Relaxed structures: P63/mmc AlTi4N3(0001) on Fm-3m TiN(100)

6 cells of AlTi4N3(0001) on 5 of TiN(100), with [11-20] along [011]; the film is strained by +0.5% and −3.3% in the plane and +1.0% along its normal. The learned potential PET-MAD placed the film on the substrate, for up to three pairs of terminations. DFT then relaxed up to 6 Å on each side of the interface, with the rest of the substrate held and the rest of the film rigid, and the same atoms of each slab alone.

The interface (6 Al, 48 N and 54 Ti atoms), relaxed in r2SCAN+rVV10:
108
Lattice="2.9929 0 0 0 14.9645 0 0 0 35.84" pbc="T T F"
N 0.001 0 6.737
N 0.001 2.993 6.737
N 0.001 5.985 6.737
N 0.001 8.978 6.737
N 0.001 11.971 6.737
Ti 1.496 1.494 6.92
Ti 1.496 4.487 6.92
Ti 1.496 7.48 6.92
Ti 1.496 10.473 6.92
Ti 1.496 13.466 6.92
N 1.496 1.495 8.9
Ti 2.991 2.991 8.921
N 1.496 4.488 8.9
Ti 2.991 5.984 8.921
N 1.496 7.48 8.9
Ti 2.991 8.977 8.921
N 1.496 10.473 8.9
Ti 2.991 11.969 8.921
N 1.496 13.466 8.9
Ti 2.991 14.962 8.921
N 2.992 -0.001 11.03
Ti 1.494 1.496 11.001
N 2.992 2.992 11.03
Ti 1.494 4.489 11.001
N 2.992 5.984 11.03
Ti 1.494 7.482 11.001
N 2.992 8.977 11.03
Ti 1.494 10.475 11.001
N 2.992 11.97 11.03
Ti 1.494 13.468 11.001
N 1.495 1.495 13.103
Ti 2.991 2.989 13.123
N 1.495 4.489 13.099
Ti 2.991 5.989 13.125
N 1.495 7.484 13.1
N 1.495 10.482 13.141
N 1.495 13.463 13.149
Ti 2.991 8.979 13.152
Ti 2.991 11.975 13.185
Ti 2.991 14.962 13.156
Ti 1.495 1.491 15.207
N 2.992 2.993 15.18
Ti 1.495 4.492 15.197
N 2.991 5.988 15.176
Ti 1.495 7.495 15.202
N 2.991 8.988 15.23
Ti 1.495 10.488 15.217
N 2.992 14.955 15.229
N 2.992 11.972 15.306
Ti 1.495 13.452 15.251
Ti 2.992 0.123 17.246
Ti 2.992 3.022 17.184
Ti 2.992 5.972 17.173
Ti 2.992 8.853 17.251
N 1.495 1.582 17.362
N 1.495 7.409 17.367
Ti 2.992 11.972 17.39
N 1.495 4.494 17.606
N 1.496 13.499 17.946
N 1.496 10.397 18.121
Ti 1.496 1.856 19.476
Ti 2.993 4.51 19.532
Ti 1.496 7.115 19.489
Ti 2.993 9.705 19.633
Ti 1.496 11.984 19.686
Ti 2.993 14.281 19.654
N 2.993 1.135 20.74
N 1.496 3.65 20.652
N 2.993 6.211 20.707
N 1.496 8.711 20.735
N 2.993 11.203 20.891
N 1.496 13.638 20.886
Ti 0 2.87 21.894
Ti 1.496 5.376 21.901
Ti 0 7.843 21.937
Ti 1.496 0.394 21.97
Ti 1.496 10.341 22.036
Ti 0 12.838 22.053
N 1.496 2.051 23.217
N 2.993 4.533 23.199
N 1.496 7.021 23.216
N 2.993 9.503 23.25
N 1.496 12.011 23.287
N 2.993 14.523 23.253
Ti 2.991 1.215 24.496
Ti 1.495 3.709 24.496
Ti 2.991 6.203 24.496
Ti 1.495 8.697 24.496
Ti 2.991 11.191 24.496
Ti 1.495 13.685 24.496
N 1.498 0.394 25.704
N 0.002 2.888 25.704
N 1.498 5.382 25.704
N 0.002 7.876 25.704
N 1.498 10.37 25.704
N 0.002 12.864 25.704
Ti 1.5 2.067 26.872
Ti 0.003 4.561 26.872
Ti 1.5 7.055 26.872
Ti 0.003 9.549 26.872
Ti 1.5 12.043 26.872
Ti 0.003 14.537 26.872
Al 0.009 1.265 29.107
Al 1.506 3.759 29.107
Al 0.009 6.253 29.107
Al 1.506 8.747 29.107
Al 0.009 11.241 29.107
Al 1.506 13.735 29.107

The strained slab of P63/mmc AlTi4N3(0001) alone (6 Al, 18 N and 24 Ti atoms), relaxed in r2SCAN+rVV10:
48
Lattice="2.9929 0 0 0 14.9645 0 0 0 23.04" pbc="T T F"
Ti 1.498 2.044 6.789
Ti 0.001 4.538 6.789
Ti 1.498 7.032 6.789
Ti 0.001 9.527 6.789
Ti 1.498 12.02 6.789
Ti 0.001 14.515 6.789
N 0.001 1.22 7.922
N 1.498 3.714 7.922
N 0.001 6.209 7.922
N 1.498 8.703 7.922
N 0.001 11.197 7.922
N 1.498 13.691 7.922
Ti 1.498 0.403 9.144
Ti 0.001 2.897 9.144
Ti 1.498 5.391 9.144
Ti 0.001 7.885 9.144
Ti 1.498 10.379 9.144
Ti 0.001 12.873 9.144
N 1.498 2.067 10.42
N 0.001 4.561 10.42
N 1.498 7.055 10.42
N 0.001 9.549 10.42
N 1.498 12.043 10.42
N 0.001 14.537 10.42
Ti 0 1.243 11.67
Ti 1.496 3.737 11.67
Ti 0 6.231 11.67
Ti 1.496 8.725 11.67
Ti 0 11.219 11.67
Ti 1.496 13.713 11.67
N 1.5 0.422 12.879
N 0.003 2.916 12.879
N 1.5 5.41 12.879
N 0.003 7.904 12.879
N 1.5 10.398 12.879
N 0.003 12.892 12.879
Ti 1.501 2.094 14.046
Ti 0.004 4.588 14.046
Ti 1.501 7.083 14.046
Ti 0.004 9.577 14.046
Ti 1.501 12.071 14.046
Ti 0.004 14.565 14.046
Al 0.01 1.293 16.281
Al 1.507 3.787 16.281
Al 0.01 6.281 16.281
Al 1.507 8.775 16.281
Al 0.01 11.269 16.281
Al 1.507 13.763 16.281
